Relaxed point defects in SiNi7 (Fm-3m)

Each is one defect in a periodic cell, named by the atoms that it adds and removes. Nearby atoms may have rearranged, and its site needn't be the most stable one. Unless it was free, the lattice is the bulk crystal's, which may come from another functional.

One Ni vacancy (Ni55Si8, net moment 26.2 μB), relaxed in r2SCAN:
63
Lattice="6.95 0 -6.95 -6.95 -6.95 0 0 6.95 -6.95" pbc="T T T"
Ni 0 -1.732 -12.161
Ni 1.699 0.021 -12.18
Ni 3.454 1.737 -12.162
Ni 5.208 3.474 -12.162
Si 0 -3.472 -10.421
Ni -1.738 -1.73 -10.429
Ni 1.738 -1.73 -10.429
Si -3.458 0.005 -10.429
Ni 0 0.021 -10.446
Si 3.458 0.005 -10.429
Ni 5.208 1.738 -10.426
Ni 1.699 1.755 -10.446
Ni 3.466 3.47 -10.43
Ni 0 -5.211 -8.682
Ni -1.738 -3.479 -8.68
Ni 1.738 -3.479 -8.68
Ni -3.471 -1.737 -8.687
Ni 0 -1.737 -8.687
Ni 3.471 -1.737 -8.687
Ni -1.738 0.004 -8.695
Ni 1.738 0.004 -8.695
Ni 5.21 0.001 -8.689
Ni 0 1.736 -8.693
Ni 3.475 1.737 -8.687
Ni 1.74 3.474 -8.686
Si 0 -0.003 -6.953
Si 0 -6.94 -6.94
Ni -1.699 -5.23 -6.929
Ni 1.699 -5.23 -6.929
Si -3.458 -3.48 -6.945
Ni 0 -3.496 -6.929
Si 3.458 -3.48 -6.945
Ni -5.21 -1.739 -6.949
Ni -1.738 -1.745 -6.946
Ni 1.738 -1.745 -6.946
Ni 5.21 -1.739 -6.949
Ni -3.484 0.005 -6.945
Ni 3.484 0.005 -6.945
Ni -1.742 1.737 -6.949
Ni 1.742 1.737 -6.949
Ni 0 3.475 -6.95
Ni -1.699 -6.929 -5.23
Ni -3.454 -5.212 -5.212
Ni -5.208 -3.476 -5.212
Ni -1.699 -3.496 -5.195
Ni 1.699 -3.496 -5.195
Ni -3.475 -1.737 -5.212
Ni 0 -1.743 -5.214
Ni 3.475 -1.737 -5.212
Ni -1.742 0.001 -5.213
Ni 1.742 0.001 -5.213
Ni 0 1.737 -5.212
Ni -5.208 -5.212 -3.476
Ni -1.699 -5.195 -3.496
Ni -3.466 -3.48 -3.48
Si 0 -3.485 -3.485
Ni -1.74 -1.736 -3.476
Ni 1.74 -1.736 -3.476
Ni 0 0 -3.475
Ni -5.21 -6.949 -1.739
Ni -3.475 -5.212 -1.737
Ni -1.74 -3.476 -1.736
Ni 0 -1.737 -1.737

One Si vacancy (Ni56Si7, net moment 28.8 μB), relaxed in r2SCAN:
63
Lattice="6.95 0 -6.95 -6.95 -6.95 0 0 6.95 -6.95" pbc="T T T"
Ni 0 0 -10.469
Ni -1.735 -1.735 -10.426
Ni 1.735 -1.735 -10.426
Ni -1.735 1.735 -10.426
Ni 1.735 1.735 -10.426
Ni 3.475 3.475 -10.425
Ni -1.735 -3.476 -8.685
Ni 1.735 -3.476 -8.685
Ni -3.476 -1.735 -8.685
Ni 0 -1.738 -8.688
Ni 3.476 -1.735 -8.685
Ni -1.738 0 -8.688
Ni 1.738 0 -8.688
Ni -3.476 1.735 -8.685
Ni 0 1.738 -8.688
Ni 3.476 1.735 -8.685
Ni -1.735 3.476 -8.685
Ni 1.735 3.476 -8.685
Ni 0 -3.519 -6.95
Ni -1.738 -1.738 -6.95
Ni 1.738 -1.738 -6.95
Ni -3.519 0 -6.95
Si 0 0 -6.95
Ni 3.519 0 -6.95
Ni -1.738 1.738 -6.95
Ni 1.738 1.738 -6.95
Ni 5.222 1.728 -6.95
Ni 0 3.519 -6.95
Si 3.475 3.475 -6.95
Ni 1.728 5.222 -6.95
Ni 0 -5.222 -5.222
Ni -1.735 -3.476 -5.215
Ni 1.735 -3.476 -5.215
Ni -3.476 -1.735 -5.215
Ni 0 -1.738 -5.212
Ni 3.476 -1.735 -5.215
Ni -5.222 0 -5.222
Ni -1.738 0 -5.212
Ni 1.738 0 -5.212
Ni 5.222 0 -5.222
Ni -3.476 1.735 -5.215
Ni 0 1.738 -5.212
Ni 3.476 1.735 -5.215
Ni -1.735 3.476 -5.215
Ni 1.735 3.476 -5.215
Ni 0 5.222 -5.222
Ni -3.475 -3.475 -3.475
Si 0 -3.475 -3.475
Ni -1.735 -1.735 -3.474
Ni 1.735 -1.735 -3.474
Si -3.475 0 -3.475
Si 3.475 0 -3.475
Ni -1.735 1.735 -3.474
Ni 1.735 1.735 -3.474
Si 0 3.475 -3.475
Ni 0 0 -3.431
Ni 0 -1.728 -1.728
Ni -1.728 0 -1.728
Ni 1.728 0 -1.728
Ni 0 1.728 -1.728
Ni -5.222 -5.222 0
Si -3.475 -3.475 0
Ni -1.728 -1.728 0
